Relaxed structures: I4/mmm Sr4P2O(001) on Fm-3m CdO(100)

1 cell of Sr4P2O(001) on 2 of CdO(100), with [100] along [001]; the film is strained by −1.9% and −1.9% in the plane and +1.1% along its normal. The learned potential PET-MAD placed the film on the substrate, for up to three pairs of terminations. DFT then relaxed up to 6 Å on each side of the interface, with the rest of the substrate held and the rest of the film rigid, and the same atoms of each slab alone.

The interface (20 Cd, 23 O, 6 P and 12 Sr atoms), relaxed in r2SCAN+rVV10:
61
Lattice="3.3274 3.3274 0 -3.3274 3.3274 0 0 0 60.48" pbc="T T F"
O 0 3.326 7.457
Cd -1.663 4.989 7.465
Cd 1.664 4.989 7.465
O 0 6.654 7.457
O 1.66 1.662 9.801
Cd -0.003 3.325 9.788
Cd 3.325 3.325 9.788
O 1.66 4.989 9.801
O 0 0 12.129
Cd -1.664 1.664 12.129
Cd 1.664 1.664 12.129
O 0 3.327 12.129
Cd 0 0 14.482
O -1.664 1.664 14.482
O 1.664 1.664 14.482
Cd 0 3.327 14.482
O 0 0 16.834
Cd -1.664 1.664 16.834
Cd 1.664 1.664 16.834
O 0 3.327 16.834
Cd 0 0 19.187
O -1.664 1.664 19.187
O 1.664 1.664 19.187
Cd 0 3.327 19.187
O 0 0 21.54
Cd -1.664 1.664 21.54
Cd 1.664 1.664 21.54
O 0 3.327 21.54
Cd 0 0 23.893
O -1.664 1.664 23.893
O 1.664 1.664 23.893
Cd 0 3.327 23.893
Cd 1.674 1.674 26.213
O -0.022 3.305 26.218
Cd 1.64 4.966 26.241
O -3.314 3.34 26.282
O 1.702 1.702 28.483
Cd -0.08 3.247 28.473
Cd -3.282 3.369 28.69
O 1.583 4.907 28.772
Sr 1.182 4.499 31.161
P -2.391 4.251 31.82
Sr -0.668 2.646 34.043
Sr -0.697 5.945 34.008
O 0.998 4.313 34.183
P -2.338 4.303 36.183
Sr 0.987 4.303 36.816
Sr -2.341 4.303 39.23
P 0.986 4.303 39.864
Sr -0.677 2.639 42.053
O -2.34 4.304 42.054
Sr -0.675 5.966 42.054
P 0.989 4.303 44.243
Sr -2.34 4.303 44.877
Sr 0.986 4.303 47.29
P -2.341 4.303 47.925
Sr -0.677 2.638 50.169
Sr -0.679 5.965 50.169
O 0.986 4.302 50.316
P -2.339 4.297 52.338
Sr 0.982 4.312 52.917

The strained slab of I4/mmm Sr4P2O(001) alone (3 O, 6 P and 12 Sr atoms), relaxed in r2SCAN+rVV10:
21
Lattice="3.3274 3.3274 0 -3.3274 3.3274 0 0 0 35.84" pbc="T T F"
Sr 0.948 4.269 7.092
P -2.378 4.264 7.653
O 0.949 4.266 9.645
Sr -0.713 2.6 9.809
Sr -0.715 5.928 9.811
P -2.377 4.265 12.049
Sr 0.948 4.265 12.682
Sr -2.38 4.265 15.096
P 0.947 4.264 15.73
Sr -0.716 2.601 17.919
O -2.379 4.266 17.919
Sr -0.714 5.928 17.919
P 0.95 4.265 20.109
Sr -2.379 4.265 20.743
Sr 0.947 4.265 23.156
P -2.38 4.264 23.791
Sr -0.716 2.599 26.034
Sr -0.718 5.927 26.035
O 0.947 4.264 26.182
P -2.378 4.259 28.203
Sr 0.943 4.274 28.783
